Relaxed structures from a DFT study of Al on Hf's site in a stack of monoclinic HfO2(010) between TiN(001) electrodes with 3.7 more O per nm²

They can include metastable forms and reference structures, such as a clean host or a free molecule. Learned potentials proposed many of the starting structures, and made any amorphous part.

A periodic cell (AlHf55N60O120Ti60), relaxed in r2SCAN:
296
Lattice="10.59 0 0 3.6134 10.0883 0 -0.6001 1.0899 30.2853" pbc="T T T"
N 8.749 0.366 0.068
N 4.67 1.218 0.105
N 11.135 2.07 0.1
N 7.018 2.899 0.103
N 2.927 3.762 0.079
N 9.393 4.557 0.133
N 11.791 6.226 0.077
N 7.654 7.102 0.091
N 3.515 7.984 0.065
N 10.012 8.76 0.137
N 5.901 9.668 0.103
N 5.298 5.447 0.161
N 6.718 0.799 2.119
N 2.601 1.647 2.113
N 9.082 2.478 2.116
N 4.966 3.319 2.12
N 11.455 4.159 2.124
N 7.337 5.002 2.15
N 3.232 5.857 2.12
N 9.707 6.665 2.118
N 5.594 7.547 2.107
N 12.066 8.353 2.11
N 7.964 9.205 2.143
N 3.842 10.056 2.111
Ti 8.774 0.366 2.166
Ti 4.663 1.202 2.184
Ti 11.133 2.065 2.163
Ti 7.026 2.912 2.189
Ti 2.907 3.753 2.175
Ti 9.399 4.569 2.187
Ti 5.292 5.439 2.196
Ti 11.766 6.245 2.184
Ti 7.649 7.106 2.191
Ti 3.531 7.972 2.176
Ti 10.014 8.769 2.19
Ti 5.899 9.643 2.175
Ti 4.966 3.317 4.25
Ti 5.594 7.537 4.242
Ti 12.065 8.369 4.25
N 8.77 0.376 4.272
Ti 6.72 0.792 4.276
N 4.658 1.218 4.272
Ti 2.597 1.645 4.268
N 11.136 2.061 4.271
Ti 9.087 2.47 4.255
N 7.027 2.896 4.279
N 2.915 3.746 4.264
Ti 11.455 4.156 4.295
N 9.395 4.572 4.278
Ti 7.336 4.988 4.301
N 5.283 5.425 4.276
Ti 3.23 5.853 4.276
N 11.76 6.263 4.271
Ti 9.7 6.673 4.269
N 7.648 7.1 4.267
N 3.535 7.953 4.265
N 10.016 8.779 4.278
Ti 7.964 9.208 4.294
N 5.903 9.629 4.265
Ti 3.843 10.056 4.291
Ti 7.639 7.086 6.346
Ti 8.772 0.372 6.38
N 6.715 0.79 6.431
Ti 4.654 1.234 6.359
N 2.599 1.638 6.424
Ti 0.543 2.07 6.378
N 9.088 2.469 6.434
Ti 7.03 2.882 6.367
N 4.967 3.32 6.4
Ti 2.918 3.755 6.353
N 11.454 4.172 6.433
Ti 9.398 4.554 6.366
N 7.336 4.979 6.436
Ti 5.282 5.419 6.352
N 3.223 5.861 6.425
Ti 11.753 6.28 6.358
N 9.698 6.668 6.424
N 5.594 7.524 6.394
Ti 3.532 7.957 6.356
N 12.065 8.366 6.42
Ti 10.023 8.772 6.368
N 7.964 9.206 6.424
Ti 5.905 9.613 6.355
N 3.848 10.048 6.428
N 8.771 0.366 8.444
N 4.648 1.217 8.44
N 7.027 2.857 8.441
N 2.919 3.764 8.405
N 7.633 7.078 8.383
N 3.538 7.97 8.413
N 5.913 9.624 8.44
N 0.568 2.071 8.481
N 9.414 4.542 8.477
N 5.276 5.423 8.452
N 11.729 6.299 8.466
N 10.002 8.764 8.465
Ti 6.754 0.853 8.586
Ti 2.569 1.588 8.564
Ti 4.858 3.334 8.65
Ti 11.512 4.235 8.602
Ti 7.3 4.896 8.593
Ti 3.261 5.945 8.584
Ti 9.634 6.612 8.585
Ti 5.704 7.503 8.648
Ti 7.986 9.252 8.559
Ti 3.818 9.966 8.59
Ti 9.182 2.485 8.71
Ti 11.964 8.347 8.736
O 2.372 1.491 10.549
O 4.788 3.267 10.453
O 1.254 4.242 10.536
O 7.292 4.493 10.5
O 3.214 6.374 10.475
O 9.246 6.635 10.467
O 5.805 7.584 10.454
O 8.18 9.332 10.52
O 7.005 0.948 10.567
O 9.442 2.254 10.594
O 11.695 8.554 10.614
O 3.594 9.818 10.555
Hf 0.781 2.473 11.47
Hf 6.369 2.723 11.47
Hf 4.218 8.029 11.507
Hf 9.765 8.341 11.484
Hf 12.408 10.456 11.667
Hf 7.1 10.465 11.899
Hf 2.562 5.249 12.021
Hf 8.06 5.605 11.993
O 5.05 1.493 12.563
O 10.26 1.41 12.799
O 4.124 6.517 12.819
O 5.629 9.158 12.777
O 9.534 6.798 12.855
O 10.966 9.272 12.938
O 7.654 1.707 13.011
O 1.132 3.923 13.003
O 6.515 4.101 12.985
O 9.084 4.271 13.044
O 2.954 9.026 12.976
O 2.288 1.584 13.125
O 3.751 4.081 13.138
O 8.323 9.142 13.06
O 12.145 6.496 13.191
O 6.837 6.596 13.198
Hf 5.234 5.374 14.056
Hf 10.544 5.422 14.052
Hf 4.398 10.389 14.059
Hf 9.713 10.504 14.06
Hf 2.557 3.135 14.539
Hf 7.905 3.216 14.479
Hf 7.057 8.176 14.489
Hf 12.331 8.169 14.484
O 0.916 1.999 15.245
O 6.214 2.113 15.179
O 5.38 7.098 15.207
O 10.693 7.104 15.241
O 3.166 9.521 15.514
O 5.842 9.566 15.514
O 8.495 9.578 15.532
O 11.123 9.593 15.54
O 1.37 4.522 15.583
O 4.035 4.506 15.63
O 9.331 4.518 15.553
O 6.686 4.553 15.587
O 8.838 2.04 15.845
O 3.583 2.02 15.857
O 2.711 7.058 15.88
O 8.016 7.1 15.882
Hf 10.536 3.123 16.631
Hf 4.38 8.128 16.627
Hf 9.698 8.185 16.635
Hf 5.245 3.136 16.665
Hf 12.384 10.45 17.049
Hf 2.65 5.337 17.136
Hf 7.94 5.415 17.089
Hf 7.084 10.455 17.066
O 5.182 1.418 17.75
O 10.447 1.414 17.751
O 4.337 6.439 17.776
O 9.644 6.47 17.775
O 1.223 3.959 18.099
O 6.498 4.025 18.106
O 3.01 9.045 18.144
O 5.663 9.064 18.058
O 10.959 9.076 18.085
O 9.158 4.014 18.168
O 8.31 9.059 18.15
O 3.783 3.976 18.366
O 7.827 1.444 18.475
O 2.527 1.454 18.472
O 6.989 6.486 18.501
O 12.285 6.484 18.491
Hf 10.635 5.381 19.212
Hf 4.454 10.447 19.179
Hf 9.744 10.469 19.201
Hf 5.272 5.397 19.252
Al 2.446 2.976 19.528
Hf 7.911 3.145 19.64
Hf 7.043 8.2 19.627
Hf 12.337 8.192 19.638
O 0.92 2.074 20.282
O 6.204 2.082 20.346
O 5.347 7.167 20.329
O 10.651 7.108 20.356
O 1.501 4.449 20.656
O 6.746 4.527 20.738
O 9.389 4.545 20.699
O 3.177 9.597 20.661
O 5.825 9.607 20.712
O 8.465 9.613 20.653
O 11.116 9.585 20.735
O 4.201 4.762 20.866
O 8.891 2.083 21.04
O 3.49 2.225 20.965
O 2.699 7.138 21.069
O 8.007 7.131 21.056
Hf 10.61 3.135 21.73
Hf 5.211 3.202 21.732
Hf 4.385 8.203 21.769
Hf 9.678 8.209 21.768
Hf 7.06 10.577 22.124
Hf 2.653 5.377 22.152
Hf 7.949 5.444 22.22
Hf 12.387 10.492 22.198
O 5.102 1.534 22.942
O -0.119 1.476 22.962
O 9.6 6.544 22.986
O 4.284 6.561 23.011
O 5.632 9.092 23.239
O 8.271 9.142 23.221
O 1.216 4.013 23.26
O 3.843 4.034 23.331
O 6.491 4.067 23.299
O 9.178 4.073 23.316
O 2.98 9.107 23.276
O 10.941 9.09 23.256
O 2.481 1.444 23.65
O 7.781 1.528 23.561
O 1.628 6.499 23.568
O 6.943 6.527 23.608
Hf 10.61 5.417 24.346
Hf 5.266 5.457 24.338
Hf 9.741 10.488 24.274
Hf 4.415 10.406 24.355
Hf 2.623 3.12 24.778
Hf 7.93 3.222 24.756
Hf 12.372 8.168 24.764
Hf 7.092 8.259 24.761
O 5.499 7.023 25.643
O 10.775 7.107 25.635
O 6.418 1.945 25.691
O 8.573 9.544 25.702
O 1.054 1.822 25.827
O 4.009 4.484 25.79
O 3.237 9.339 25.779
O 5.809 9.524 25.84
O 11.184 9.689 25.812
O 1.362 4.347 25.884
O 9.376 4.583 25.855
O 9.041 2.113 26.019
O 6.707 4.453 26.049
O 2.794 6.813 25.976
O 8.204 7.105 26
O 3.667 2.037 26.267
Hf 4.267 8.012 26.833
Hf 9.767 8.361 26.796
Hf 5.233 3.155 26.928
Hf 10.504 3.157 27.163
Hf 7.927 1.042 27.335
Hf 2.569 5.274 27.348
Hf 8.105 5.588 27.302
Hf 5.959 10.895 27.357
O 9.852 1.276 28.232
O 11.226 5.059 28.214
O 6.35 2.032 28.275
O 1.707 2.579 28.264
O 8.735 3.807 28.276
O 4.151 4.277 28.318
O 5.035 9.126 28.328
O 11.079 9.368 28.289
O 6.525 6.025 28.374
O 3.086 6.978 28.363
O 9.114 7.241 28.35
O 7.54 10.353 28.378
Ti 10.955 5.267 30.088
Ti 3.144 11.132 30.112
Ti 1.961 2.674 30.243
Ti 8.511 3.652 30.232
Ti 6.627 6.112 30.176
Ti 2.696 7.002 30.244
Ti 9.069 7.669 30.234
Ti 5.029 8.72 30.233
Ti 11.408 9.378 30.219
Ti 7.472 10.282 30.178
Ti 6.15 1.937 30.26
Ti 4.345 4.361 30.271

A periodic cell (Hf56N60O120Ti60), relaxed in HSE06:
296
Lattice="10.59 0 0 3.6134 10.0883 0 -0.6001 1.0899 30.2853" pbc="T T T"
Ti 6.753 0.857 0.019
Ti 2.549 1.567 0.006
Ti 9.116 2.566 0.011
Ti 4.935 3.259 0.033
Ti 3.304 5.92 0.002
Ti 9.659 6.567 0.007
Ti 5.635 7.631 0.002
N 8.742 0.359 0.097
N 4.669 1.218 0.141
N 11.136 2.065 0.137
N 7.014 2.892 0.138
N 2.93 3.759 0.108
N 11.791 6.222 0.113
N 7.652 7.097 0.121
N 3.514 7.978 0.101
N 5.897 9.666 0.133
N 9.39 4.549 0.161
N 5.296 5.446 0.191
N 10.008 8.755 0.171
N 6.718 0.796 2.123
N 2.599 1.644 2.115
N 9.083 2.476 2.119
N 4.964 3.318 2.123
N 11.458 4.157 2.119
N 3.233 5.856 2.124
N 9.706 6.658 2.121
N 5.594 7.546 2.111
N 12.063 8.347 2.115
N 7.964 9.202 2.15
N 3.837 10.052 2.111
Ti 8.772 0.359 2.204
Ti 4.662 1.195 2.218
Ti 11.132 2.064 2.199
Ti 7.026 2.917 2.222
Ti 2.906 3.755 2.209
Ti 9.401 4.57 2.222
N 7.335 4.998 2.154
Ti 5.29 5.443 2.227
Ti 11.769 6.24 2.22
Ti 7.649 7.103 2.221
Ti 3.526 7.968 2.214
Ti 10.014 8.76 2.224
Ti 5.894 9.637 2.211
Ti 9.083 2.464 4.247
Ti 4.966 3.311 4.246
Ti 5.602 7.539 4.237
Ti 12.063 8.375 4.248
N 8.769 0.377 4.272
Ti 6.714 0.792 4.278
N 4.658 1.218 4.271
Ti 2.602 1.643 4.263
N 11.137 2.059 4.269
N 7.026 2.894 4.279
N 2.917 3.744 4.263
Ti 11.457 4.148 4.293
N 9.394 4.572 4.274
Ti 7.328 4.984 4.305
N 5.284 5.424 4.274
Ti 3.24 5.848 4.279
N 11.76 6.262 4.271
Ti 9.69 6.676 4.263
N 7.646 7.1 4.268
N 3.536 7.952 4.267
N 10.012 8.78 4.279
Ti 7.964 9.213 4.296
N 5.904 9.63 4.262
Ti 3.847 10.059 4.295
Ti 8.775 0.372 6.343
Ti 4.654 1.24 6.324
Ti 0.545 2.077 6.338
Ti 7.036 2.887 6.331
Ti 2.916 3.764 6.317
Ti 9.403 4.555 6.327
Ti 5.281 5.421 6.32
Ti 11.751 6.283 6.321
Ti 7.64 7.08 6.315
Ti 3.529 7.953 6.319
Ti 10.024 8.769 6.332
Ti 5.904 9.607 6.319
N 6.717 0.791 6.426
N 2.599 1.639 6.419
N 9.093 2.471 6.43
N 4.966 3.321 6.392
N 11.457 4.176 6.426
N 7.336 4.977 6.43
N 3.224 5.865 6.42
N 9.697 6.667 6.417
N 5.595 7.525 6.388
N 12.062 8.366 6.422
N 7.966 9.206 6.418
N 3.847 10.048 6.422
N 8.771 0.37 8.404
N 4.647 1.217 8.401
N 0.574 2.076 8.444
N 7.033 2.857 8.408
N 2.921 3.768 8.37
N 9.416 4.546 8.44
N 5.277 5.426 8.42
N 11.729 6.301 8.429
N 7.634 7.078 8.35
N 3.54 7.975 8.38
N 9.999 8.765 8.433
N 5.916 9.632 8.403
Ti 6.768 0.868 8.536
Ti 2.563 1.578 8.522
Ti 11.523 4.249 8.548
Ti 7.295 4.892 8.539
Ti 3.271 5.956 8.534
Ti 9.626 6.604 8.539
Ti 7.995 9.265 8.508
Ti 3.814 9.958 8.531
Ti 9.194 2.499 8.648
Ti 4.847 3.335 8.596
Ti 5.716 7.506 8.596
Ti 11.954 8.342 8.665
O 4.804 3.255 10.398
O 3.209 6.383 10.434
O 9.254 6.646 10.428
O 5.798 7.608 10.403
O 7.013 0.96 10.526
O 2.369 1.491 10.513
O 9.447 2.256 10.542
O 1.255 4.25 10.496
O 7.303 4.501 10.467
O 8.19 9.341 10.485
O 3.595 9.825 10.509
O 11.701 8.57 10.566
Hf 0.776 2.482 11.4
Hf 6.382 2.739 11.41
Hf 4.208 8.031 11.437
Hf 9.784 8.352 11.416
Hf 12.419 10.467 11.587
Hf 8.07 5.621 11.946
Hf 7.109 10.467 11.854
Hf 2.555 5.261 11.973
O 5.061 1.494 12.518
O 10.273 1.419 12.745
O 4.127 6.525 12.766
O 9.55 6.807 12.809
O 5.639 9.17 12.755
O 2.966 9.041 12.941
O 10.975 9.276 12.906
O 7.658 1.713 12.979
O 1.133 3.937 12.968
O 6.518 4.107 12.955
O 9.079 4.294 13.026
O 8.327 9.155 13.036
O 2.302 1.585 13.106
O 3.744 4.094 13.085
O 12.154 6.504 13.175
O 6.849 6.602 13.17
Hf 5.231 5.394 13.996
Hf 10.545 5.444 14.013
Hf 4.401 10.409 14.006
Hf 9.718 10.52 13.999
Hf 7.901 3.222 14.434
Hf 7.052 8.187 14.445
Hf 12.321 8.209 14.425
Hf 2.556 3.146 14.488
O 6.218 2.117 15.134
O 0.912 2.02 15.215
O 5.375 7.117 15.17
O 10.697 7.124 15.216
O 9.333 4.53 15.534
O 3.168 9.548 15.487
O 5.844 9.572 15.504
O 8.495 9.593 15.514
O 11.126 9.608 15.524
O 1.372 4.532 15.555
O 4.035 4.525 15.555
O 6.687 4.552 15.567
O 3.579 2.043 15.85
O 8.837 2.067 15.847
O 2.713 7.106 15.851
O 8.015 7.122 15.863
Hf 10.533 3.133 16.601
Hf 5.251 3.153 16.607
Hf 4.396 8.17 16.59
Hf 9.702 8.205 16.599
Hf 2.646 5.418 17.038
Hf 7.947 5.422 17.049
Hf 7.109 10.454 17.027
Hf 12.388 10.469 17.034
O 5.191 1.435 17.736
O 10.462 1.435 17.749
O 4.34 6.481 17.747
O 9.636 6.491 17.75
O 1.21 4.033 18.083
O 6.507 4.038 18.094
O 3.013 9.074 18.14
O 5.667 9.079 18.057
O 10.963 9.091 18.071
O 3.859 4.027 18.159
O 9.15 4.035 18.163
O 8.312 9.077 18.151
O 2.543 1.436 18.485
O 7.834 1.447 18.494
O 6.993 6.484 18.496
O 12.29 6.481 18.496
Hf 5.287 5.415 19.201
Hf 10.583 5.418 19.197
Hf 4.45 10.456 19.185
Hf 9.746 10.468 19.199
Hf 2.584 3.146 19.627
Hf 7.88 3.157 19.641
Hf 7.042 8.198 19.625
Hf 12.337 8.195 19.63
O 0.882 2.078 20.333
O 6.174 2.089 20.342
O 5.337 7.13 20.331
O 10.63 7.133 20.33
O 4.018 4.536 20.675
O 9.316 4.54 20.686
O 3.18 9.578 20.663
O 5.822 9.575 20.733
O 8.471 9.586 20.668
O 11.12 9.581 20.744
O 1.366 4.523 20.755
O 6.663 4.534 20.769
O 3.526 2.09 21.09
O 8.844 2.09 21.077
O 2.694 7.122 21.077
O 7.989 7.132 21.08
Hf 10.531 3.145 21.793
Hf 5.221 3.16 21.8
Hf 4.383 8.191 21.777
Hf 9.684 8.195 21.789
Hf 2.628 5.409 22.227
Hf 7.934 5.444 22.237
Hf 7.078 10.461 22.219
Hf 12.387 10.48 22.225
O -0.121 1.458 22.98
O 5.137 1.482 22.977
O 4.315 6.491 22.963
O 9.617 6.508 22.975
O 1.204 4.006 23.303
O 3.835 4.02 23.313
O 6.486 4.041 23.323
O 9.162 4.065 23.34
O 2.997 9.083 23.293
O 5.643 9.061 23.26
O 8.295 9.088 23.272
O 10.958 9.081 23.272
O 7.804 1.505 23.611
O 1.632 6.49 23.611
O 2.498 1.408 23.693
O 6.955 6.497 23.657
Hf 9.773 10.467 24.338
Hf 5.278 5.426 24.382
Hf 10.598 5.404 24.401
Hf 4.429 10.392 24.393
Hf 2.612 3.093 24.827
Hf 7.929 3.204 24.821
Hf 7.099 8.22 24.831
Hf 12.374 8.169 24.813
O 6.414 1.94 25.72
O 5.481 7.011 25.657
O 10.766 7.109 25.651
O 8.586 9.52 25.741
O 1.058 1.812 25.847
O 4.002 4.458 25.79
O 3.25 9.319 25.8
O 1.355 4.338 25.921
O 9.364 4.572 25.886
O 5.812 9.507 25.872
O 11.197 9.676 25.858
O 2.78 6.806 26.018
O 9.033 2.106 26.082
O 6.691 4.443 26.072
O 8.203 7.088 26.061
O 3.656 2.031 26.309
Hf 4.26 7.993 26.88
Hf 9.775 8.352 26.853
Hf 5.221 3.146 26.973
Hf 10.5 3.147 27.239
Hf 7.941 1.043 27.427
Hf 2.546 5.261 27.41
Hf 8.122 5.582 27.389
Hf 5.948 10.874 27.416
O 9.86 1.269 28.285
O 6.347 2.034 28.313
O 1.704 2.566 28.3
O 8.735 3.789 28.317
O 4.14 4.272 28.342
O 11.219 5.043 28.261
O 11.075 9.363 28.33
O 6.532 6.005 28.423
O 3.076 6.967 28.399
O 9.121 7.231 28.393
O 5.027 9.112 28.36
O 7.526 10.359 28.429
Ti 10.966 5.271 30.161
Ti 6.614 6.108 30.23
Ti 7.483 10.278 30.23
Ti 3.136 11.115 30.179
Ti 11.397 9.365 30.279

A periodic cell (AlHf55N60O120Ti60), relaxed in HSE06:
296
Lattice="10.59 0 0 3.6134 10.0883 0 -0.6001 1.0899 30.2853" pbc="T T T"
Ti 6.764 0.863 0.006
Ti 4.932 3.257 0.018
N 8.743 0.37 0.114
N 4.67 1.222 0.142
N 11.136 2.068 0.135
N 7.019 2.894 0.139
N 2.935 3.756 0.119
N 11.792 6.229 0.106
N 7.653 7.102 0.119
N 3.515 7.981 0.096
N 5.896 9.666 0.141
N 9.398 4.555 0.167
N 5.297 5.45 0.189
N 10.014 8.756 0.167
N 6.719 0.799 2.121
N 2.6 1.644 2.116
N 9.085 2.48 2.119
N 4.966 3.319 2.125
N 11.46 4.16 2.122
N 3.233 5.858 2.121
N 9.708 6.661 2.119
N 5.595 7.548 2.11
N 12.065 8.351 2.112
N 7.966 9.204 2.149
N 3.838 10.054 2.114
Ti 8.776 0.362 2.204
Ti 4.663 1.197 2.216
Ti 11.13 2.065 2.2
Ti 7.032 2.916 2.221
Ti 2.904 3.756 2.208
Ti 9.407 4.576 2.222
N 7.337 5.001 2.153
Ti 5.289 5.447 2.224
Ti 11.771 6.243 2.218
Ti 7.652 7.106 2.218
Ti 3.524 7.973 2.21
Ti 10.021 8.759 2.22
Ti 5.891 9.636 2.21
Ti 5.602 7.538 4.248
N 8.77 0.377 4.272
Ti 6.714 0.793 4.275
N 4.659 1.218 4.271
Ti 2.603 1.643 4.27
N 11.138 2.059 4.27
Ti 9.084 2.466 4.257
N 7.027 2.895 4.279
Ti 4.967 3.311 4.252
N 2.918 3.744 4.264
Ti 11.458 4.149 4.29
N 9.395 4.572 4.277
Ti 7.328 4.985 4.296
N 5.285 5.424 4.275
Ti 3.241 5.846 4.275
N 11.76 6.262 4.271
Ti 9.69 6.678 4.269
N 7.646 7.1 4.267
N 3.536 7.952 4.265
Ti 12.063 8.375 4.255
N 10.013 8.78 4.278
Ti 7.964 9.213 4.291
N 5.904 9.629 4.264
Ti 3.847 10.058 4.289
Ti 8.776 0.371 6.343
Ti 4.655 1.237 6.327
Ti 0.542 2.074 6.34
Ti 7.039 2.888 6.333
Ti 2.912 3.763 6.322
Ti 9.405 4.552 6.333
Ti 5.28 5.418 6.325
Ti 11.749 6.281 6.324
Ti 7.642 7.077 6.318
Ti 3.525 7.949 6.321
Ti 10.025 8.768 6.335
Ti 5.9 9.607 6.322
N 6.717 0.791 6.428
N 2.599 1.636 6.422
N 9.093 2.47 6.431
N 4.965 3.32 6.394
N 11.456 4.173 6.431
N 7.336 4.976 6.433
N 3.223 5.864 6.424
N 9.698 6.665 6.422
N 5.594 7.523 6.39
N 12.061 8.364 6.423
N 7.965 9.205 6.42
N 3.846 10.044 6.425
N 8.77 0.367 8.408
N 4.648 1.213 8.404
N 0.574 2.067 8.434
N 7.033 2.858 8.404
N 2.918 3.768 8.375
N 9.416 4.543 8.446
N 5.278 5.422 8.423
N 11.729 6.295 8.436
N 7.634 7.074 8.354
N 3.533 7.97 8.379
N 9.995 8.768 8.426
N 5.913 9.628 8.404
Ti 2.556 1.571 8.532
Ti 8 9.265 8.525
Ti 6.768 0.871 8.555
Ti 4.845 3.334 8.607
Ti 11.527 4.249 8.579
Ti 7.295 4.882 8.569
Ti 3.264 5.958 8.56
Ti 9.62 6.598 8.556
Ti 5.715 7.503 8.602
Ti 3.806 9.948 8.559
Ti 9.199 2.487 8.674
Ti 11.949 8.346 8.687
O 4.796 3.249 10.404
O 3.209 6.376 10.447
O 9.244 6.638 10.435
O 5.794 7.605 10.403
O 7.02 0.979 10.525
O 2.364 1.477 10.515
O 9.471 2.247 10.548
O 1.261 4.233 10.503
O 7.299 4.49 10.475
O 8.191 9.34 10.49
O 3.579 9.795 10.512
O 11.674 8.565 10.568
Hf 0.792 2.472 11.45
Hf 6.358 2.725 11.452
Hf 4.223 8.027 11.48
Hf 9.766 8.335 11.456
Hf 12.409 10.455 11.627
Hf 7.102 10.458 11.872
Hf 2.565 5.254 12.001
Hf 8.061 5.601 11.975
O 5.05 1.484 12.539
O 10.265 1.396 12.759
O 4.133 6.507 12.784
O 9.543 6.787 12.822
O 5.629 9.164 12.757
O 10.965 9.277 12.909
O 7.649 1.71 12.99
O 1.136 3.932 12.98
O 6.516 4.107 12.968
O 9.079 4.277 13.043
O 2.955 9.022 12.954
O 8.32 9.142 13.042
O 2.283 1.587 13.096
O 3.746 4.089 13.13
O 12.15 6.491 13.185
O 6.844 6.594 13.189
Hf 5.234 5.378 14.046
Hf 10.544 5.424 14.044
Hf 4.396 10.39 14.039
Hf 9.715 10.502 14.04
Hf 2.553 3.133 14.523
Hf 7.899 3.213 14.466
Hf 7.056 8.175 14.479
Hf 12.33 8.168 14.467
O 0.91 2.002 15.221
O 6.21 2.111 15.162
O 5.377 7.102 15.192
O 10.689 7.109 15.224
O 9.329 4.514 15.546
O 3.165 9.516 15.498
O 5.84 9.563 15.502
O 8.493 9.572 15.519
O 11.123 9.588 15.526
O 1.37 4.514 15.57
O 4.033 4.5 15.622
O 6.684 4.545 15.58
O 8.836 2.042 15.839
O 3.579 2.023 15.852
O 2.708 7.062 15.876
O 8.014 7.102 15.878
Hf 10.532 3.121 16.624
Hf 4.375 8.127 16.622
Hf 9.695 8.183 16.629
Hf 5.242 3.133 16.658
Hf 12.383 10.451 17.041
Hf 2.647 5.338 17.13
Hf 7.939 5.415 17.084
Hf 7.084 10.459 17.059
O 5.18 1.416 17.742
O 10.445 1.413 17.741
O 4.333 6.437 17.77
O 9.639 6.469 17.769
O 1.21 3.975 18.086
O 6.492 4.029 18.103
O 3.008 9.051 18.14
O 5.661 9.073 18.053
O 8.308 9.066 18.148
O 10.957 9.083 18.078
O 9.152 4.019 18.168
O 3.777 3.982 18.366
O 7.825 1.442 18.476
O 2.527 1.457 18.474
O 6.985 6.483 18.502
O 12.281 6.484 18.491
Hf 10.635 5.382 19.212
Hf 4.457 10.454 19.179
Hf 9.744 10.471 19.201
Hf 5.27 5.399 19.253
Al 2.455 2.97 19.543
Hf 7.908 3.142 19.641
Hf 7.041 8.197 19.626
Hf 12.335 8.189 19.637
O 0.924 2.078 20.284
O 6.206 2.082 20.347
O 5.348 7.168 20.329
O 10.653 7.111 20.355
O 1.501 4.444 20.663
O 6.747 4.52 20.746
O 9.39 4.538 20.703
O 3.177 9.592 20.661
O 5.826 9.602 20.716
O 8.466 9.606 20.656
O 11.117 9.58 20.738
O 4.203 4.753 20.872
O 8.893 2.086 21.048
O 3.494 2.222 20.975
O 2.702 7.139 21.073
O 8.008 7.132 21.064
Hf 10.611 3.134 21.738
Hf 5.213 3.199 21.742
Hf 4.384 8.203 21.774
Hf 9.678 8.206 21.774
Hf 7.065 10.572 22.134
Hf 2.659 5.379 22.157
Hf 7.954 5.444 22.227
Hf 12.391 10.496 22.203
O -0.117 1.474 22.966
O 5.106 1.529 22.95
O 9.604 6.539 22.989
O 4.286 6.559 23.014
O 5.636 9.098 23.247
O 8.275 9.143 23.232
O 1.217 4.017 23.272
O 3.845 4.04 23.346
O 6.494 4.07 23.314
O 9.177 4.078 23.334
O 2.984 9.112 23.281
O 10.944 9.097 23.263
O 7.787 1.524 23.585
O 1.631 6.494 23.585
O 6.946 6.522 23.625
O 2.484 1.444 23.664
Hf 5.267 5.459 24.35
Hf 9.747 10.487 24.291
Hf 10.611 5.418 24.362
Hf 4.423 10.409 24.366
Hf 2.622 3.12 24.795
Hf 7.932 3.22 24.777
Hf 12.373 8.166 24.772
Hf 7.093 8.252 24.774
O 10.773 7.111 25.642
O 6.422 1.941 25.719
O 5.495 7.024 25.656
O 8.579 9.535 25.711
O 1.06 1.819 25.848
O 4.013 4.483 25.809
O 3.243 9.333 25.779
O 11.182 9.68 25.834
O 1.364 4.342 25.911
O 9.378 4.585 25.879
O 5.808 9.516 25.857
O 2.791 6.822 26.005
O 8.199 7.111 26.033
O 9.037 2.125 26.059
O 6.708 4.445 26.072
O 3.667 2.045 26.289
Hf 9.766 8.355 26.816
Hf 4.266 8.017 26.851
Hf 5.232 3.16 26.956
Hf 10.504 3.157 27.201
Hf 8.101 5.588 27.331
Hf 7.918 1.042 27.355
Hf 2.57 5.279 27.371
Hf 5.972 10.892 27.374
O 9.825 1.281 28.277
O 6.359 2.044 28.308
O 1.694 2.546 28.305
O 8.752 3.827 28.319
O 4.141 4.269 28.347
O 11.25 5.046 28.259
O 11.074 9.376 28.321
O 6.539 6.004 28.426
O 3.086 6.976 28.394
O 9.12 7.238 28.378
O 5.03 9.128 28.353
O 7.533 10.369 28.427
Ti 10.971 5.267 30.135
Ti 3.128 11.128 30.148
Ti 6.617 6.112 30.223
Ti 11.394 9.363 30.243
Ti 7.487 10.28 30.221
Ti 1.948 2.654 30.273
Ti 8.523 3.668 30.263
Ti 2.711 7.014 30.271
Ti 9.068 7.654 30.259
Ti 5.034 8.733 30.256
